Relaxed point defects in Ta6CN2 (P-31m)

Each is one defect in a periodic cell, named by the atoms that it adds and removes. Nearby atoms may have rearranged, and its site needn't be the most stable one. Unless it was free, the lattice is the bulk crystal's, which may come from another functional.

One Ta vacancy (C8N16Ta47), relaxed in r2SCAN:
71
Lattice="0 0 -9.8737 -5.3183 -9.2116 0 -5.3183 9.2116 0" pbc="T T T"
C -2.664 -4.608 -9.868
C -2.664 4.608 -9.868
C -10.587 0 -9.821
C -5.408 0 -9.84
Ta -6.197 -4.616 -8.658
Ta -8.86 -3.024 -8.657
Ta -0.877 -1.511 -8.667
Ta -3.571 0 -8.655
Ta -0.877 1.511 -8.667
Ta -8.86 3.024 -8.657
Ta -6.197 4.616 -8.658
Ta -3.541 -3.066 -8.648
Ta -6.252 -1.566 -8.609
Ta -6.252 1.566 -8.609
Ta -3.541 3.066 -8.648
N -5.307 -6.162 -7.42
N -5.31 -3.077 -7.412
N -7.991 -1.563 -7.393
N -2.66 -1.526 -7.415
N -2.66 1.526 -7.415
N -7.991 1.563 -7.393
N -5.31 3.077 -7.412
N -5.307 6.162 -7.42
Ta -7.079 -6.157 -6.172
Ta -4.43 -4.606 -6.167
Ta -9.7 -1.549 -6.154
Ta -4.431 -1.532 -6.167
Ta -7.132 0 -6.24
Ta -1.753 0 -6.172
Ta -9.7 1.549 -6.154
Ta -4.431 1.532 -6.167
Ta -4.43 4.606 -6.167
Ta -7.079 6.157 -6.172
Ta -7.058 -3.097 -6.142
Ta -7.058 3.097 -6.142
C -5.341 0 -4.959
C -2.655 -4.589 -4.932
C -10.625 0 -4.937
C -2.655 4.589 -4.932
Ta -6.2 -7.682 -3.706
Ta -3.547 -6.142 -3.708
Ta -6.202 -4.622 -3.704
Ta -3.554 -3.057 -3.713
Ta -6.212 -1.545 -3.742
Ta -8.85 0 -3.713
Ta -3.545 0 -3.718
Ta -6.212 1.545 -3.742
Ta -3.554 3.057 -3.713
Ta -6.202 4.622 -3.704
Ta -3.547 6.142 -3.708
Ta -6.2 7.682 -3.706
N -5.313 -6.167 -2.451
N -5.325 -3.07 -2.474
N -7.986 -1.55 -2.484
N -2.673 -1.533 -2.47
N -7.986 1.55 -2.484
N -2.673 1.533 -2.47
N -5.325 3.07 -2.474
N -5.313 6.167 -2.451
Ta -7.076 0 -1.323
Ta -4.436 -4.604 -1.224
Ta -7.096 -3.062 -1.224
Ta -1.769 -3.06 -1.225
Ta -9.739 -1.507 -1.172
Ta -4.456 -1.544 -1.211
Ta -1.838 0 -1.232
Ta -9.739 1.507 -1.172
Ta -4.456 1.544 -1.211
Ta -7.096 3.062 -1.224
Ta -1.769 3.06 -1.225
Ta -4.436 4.604 -1.224
